Relaxed crystal structures

CaZrN2 (I41/amd), relaxed in r2SCAN:
{"group": "I4_1/amd", "origin": 2, "cell": {"a": 4.691, "c": 9.568}, "sites": [["Ca", "4a", 0, 0.75, 0.125], ["Zr", "4b", 0, 0.25, 0.375], ["N", "8e", 0, 0.25, 0.1447]]}

SrZrN2 (I41/amd), relaxed in r2SCAN:
{"group": "I4_1/amd", "origin": 2, "cell": {"a": 4.9, "c": 9.833}, "sites": [["Sr", "4a", 0, 0.75, 0.125], ["Zr", "4b", 0, 0.25, 0.375], ["N", "8e", 0, 0.25, 0.1536]]}

CaTiN2 (I41/amd), relaxed in r2SCAN:
{"group": "I4_1/amd", "origin": 2, "cell": {"a": 4.557, "c": 9.001}, "sites": [["Ca", "4a", 0, 0.75, 0.125], ["Ti", "4b", 0, 0.25, 0.375], ["N", "8e", 0, 0.25, 0.1507]]}
